Relaxed crystal structures

Mn2Pd9Bi (P4/mmm), relaxed in r2SCAN:
{"group": "P4/mmm", "cell": {"a": 3.981, "c": 11.837}, "sites": [["Mn", "2g", 0, 0, 0.3416], ["Pd", "1c", 0.5, 0.5, 0], ["Pd", "2e", 0, 0.5, 0.5], ["Pd", "2h", 0.5, 0.5, 0.3385], ["Pd", "4i", 0, 0.5, 0.1784], ["Bi", "1a", 0, 0, 0]]}
